Relaxed structures: P6/mmm NbAu2(10-11) on F-43m InSb(110)

4 cells of NbAu2(10-11) on 3 of InSb(110), with [1-210] along [1-10]; the film is strained by +0.6% and −0.8% in the plane and +0.2% along its normal. The learned potential PET-MAD placed the film on the substrate, for up to three pairs of terminations. DFT then relaxed up to 6 Å on each side of the interface, with the rest of the substrate held and the rest of the film rigid, and the same atoms of each slab alone.

The interface (48 Au, 30 In, 24 Nb and 30 Sb atoms), relaxed in r2SCAN+rVV10:
132
Lattice="4.6157 0 0 0 19.5826 0 0 0 50.4" pbc="T T F"
Sb 0 5.098 7.647
Sb 0 11.625 7.647
Sb 0 18.153 7.647
In 2.305 3.734 8.464
In 2.305 10.262 8.464
In 2.305 16.789 8.464
In 0.006 6.472 10.148
In 0.006 13 10.148
In 0.006 19.527 10.148
Sb 2.314 1.583 10.242
Sb 2.314 8.11 10.242
Sb 2.314 14.638 10.242
In 2.308 3.264 12.516
Sb 0 4.896 12.516
In 2.308 9.791 12.516
Sb 0 11.423 12.516
In 2.308 16.319 12.516
Sb 0 17.951 12.516
In 0 0 14.824
Sb 2.308 1.632 14.824
In 0 6.527 14.824
Sb 2.308 8.159 14.824
In 0 13.055 14.824
Sb 2.308 14.687 14.824
In 2.308 3.264 17.132
Sb 0 4.896 17.132
In 2.308 9.791 17.132
Sb 0 11.423 17.132
In 2.308 16.319 17.132
Sb 0 17.951 17.132
In 0 0 19.44
Sb 2.308 1.632 19.44
In 0 6.527 19.44
Sb 2.308 8.159 19.44
In 0 13.055 19.44
Sb 2.308 14.687 19.44
In 2.308 3.264 21.747
Sb 0 4.896 21.747
In 2.308 9.791 21.747
Sb 0 11.423 21.747
In 2.308 16.319 21.747
Sb 0 17.951 21.747
In 0 0 24.055
Sb 2.308 1.632 24.055
In 0 6.527 24.055
Sb 2.308 8.159 24.055
In 0 13.055 24.055
Sb 2.308 14.687 24.055
In 2.224 3.383 26.211
In 2.299 9.839 26.337
Sb 4.548 4.993 26.431
Sb 4.596 11.487 26.387
In 2.249 16.291 26.407
Sb 4.559 17.929 26.358
Sb 2.222 1.668 28.498
In 4.521 19.573 28.664
Sb 2.202 8.44 28.8
In 1.156 5.764 28.927
In 4.428 12.753 28.877
Sb 2.141 15.205 29.132
Au 4.393 7.92 30.393
Au 2.113 12.732 30.448
Au 2.043 3.399 30.515
Au 4.404 17.842 30.64
Nb 2.072 0.237 31.109
Nb 4.414 14.882 31.081
Au 4.363 2.037 31.333
Nb 4.346 5.007 31.32
Nb 2.111 9.926 31.252
Au 4.416 11.682 31.412
Au 2.097 16.701 31.378
Au 2.079 6.868 31.509
Au 4.407 9.45 32.833
Au 2.096 14.402 32.815
Au 4.372 19.4 32.914
Au 2.042 4.61 32.962
Nb 2.054 1.666 33.26
Nb 4.394 16.362 33.282
Nb 4.38 6.555 33.351
Nb 2.094 11.512 33.354
Au 4.351 3.515 33.747
Au 2.095 8.466 33.743
Au 4.402 13.356 33.67
Au 2.067 18.246 33.657
Au 2.078 16.011 35.143
Au 4.383 1.312 35.213
Au 2.076 6.223 35.2
Au 4.387 11.115 35.152
Nb 4.389 8.173 35.648
Nb 2.081 13.074 35.624
Nb 2.067 3.261 35.658
Nb 4.384 17.969 35.655
Au 2.077 0.221 35.963
Au 4.385 5.117 35.963
Au 2.077 10.012 35.963
Au 4.385 14.908 35.963
Au 4.385 2.891 37.468
Au 2.077 7.787 37.468
Au 4.385 12.682 37.468
Au 2.077 17.578 37.468
Nb 2.076 4.776 37.852
Nb 4.384 9.671 37.852
Nb 2.076 14.567 37.852
Nb 4.384 19.463 37.852
Au 2.077 1.774 38.197
Au 4.385 6.67 38.197
Au 2.077 11.566 38.197
Au 4.385 16.461 38.197
Au 4.383 4.519 39.771
Au 2.076 9.415 39.771
Au 4.383 14.31 39.771
Au 2.076 19.206 39.771
Nb 4.385 1.482 40.151
Nb 2.077 6.377 40.151
Nb 4.385 11.273 40.151
Nb 2.077 16.169 40.151
Au 2.075 3.338 40.443
Au 4.383 8.234 40.443
Au 2.075 13.13 40.443
Au 4.383 18.025 40.443
Au 2.09 1.286 42.201
Nb 4.392 3.049 42.193
Au 4.398 6.181 42.201
Nb 2.085 7.945 42.193
Au 2.09 11.077 42.201
Nb 4.392 12.84 42.193
Au 4.398 15.973 42.201
Nb 2.085 17.736 42.193
Au 2.09 4.842 42.756
Au 4.398 9.738 42.756
Au 2.09 14.633 42.756
Au 4.398 19.529 42.756

The strained slab of P6/mmm NbAu2(10-11) alone (48 Au and 24 Nb atoms), relaxed in r2SCAN+rVV10:
72
Lattice="4.6157 0 0 0 19.5826 0 0 0 25.6" pbc="T T F"
Au 2.067 3.167 6.779
Au 4.375 8.06 6.781
Au 2.067 12.959 6.779
Au 4.375 17.854 6.779
Nb 2.067 0.199 7.319
Au 4.375 1.863 7.312
Nb 4.375 5.092 7.319
Au 2.067 6.757 7.312
Nb 2.067 9.991 7.319
Au 4.375 11.656 7.313
Nb 4.375 14.886 7.319
Au 2.067 16.551 7.312
Au 2.068 4.704 9.057
Au 4.375 9.601 9.056
Au 2.068 14.497 9.056
Au 4.375 19.392 9.056
Nb 2.067 1.681 9.379
Nb 4.375 6.576 9.378
Nb 2.067 11.473 9.378
Nb 4.375 16.368 9.379
Au 4.375 3.537 9.725
Au 2.067 8.433 9.724
Au 4.375 13.329 9.724
Au 2.068 18.225 9.724
Au 4.375 1.384 11.291
Au 2.067 6.28 11.291
Au 4.374 11.175 11.29
Au 2.067 16.071 11.291
Nb 2.067 3.314 11.722
Nb 4.375 8.209 11.722
Nb 2.067 13.105 11.722
Nb 4.375 18.001 11.722
Au 2.067 0.258 12.043
Au 4.374 5.154 12.043
Au 2.067 10.049 12.043
Au 4.374 14.945 12.043
Au 4.375 2.928 13.547
Au 2.067 7.824 13.547
Au 4.375 12.719 13.547
Au 2.067 17.615 13.547
Nb 2.066 4.813 13.931
Nb 4.374 9.708 13.931
Nb 2.066 14.604 13.931
Nb 4.374 19.5 13.931
Au 2.067 1.811 14.276
Au 4.375 6.707 14.276
Au 2.067 11.603 14.276
Au 4.375 16.498 14.276
Au 4.373 4.556 15.85
Au 2.065 9.452 15.85
Au 4.373 14.347 15.85
Au 2.065 19.243 15.85
Nb 4.374 1.519 16.23
Nb 2.066 6.414 16.23
Nb 4.374 11.31 16.23
Nb 2.066 16.206 16.23
Au 2.065 3.375 16.522
Au 4.373 8.271 16.522
Au 2.065 13.167 16.522
Au 4.373 18.062 16.522
Au 2.08 1.323 18.281
Nb 4.382 3.086 18.272
Au 4.388 6.218 18.281
Nb 2.074 7.982 18.272
Au 2.08 11.114 18.281
Nb 4.382 12.877 18.272
Au 4.388 16.009 18.281
Nb 2.074 17.773 18.272
Au 2.08 4.879 18.835
Au 4.388 9.775 18.835
Au 2.08 14.67 18.835
Au 4.388 19.566 18.835
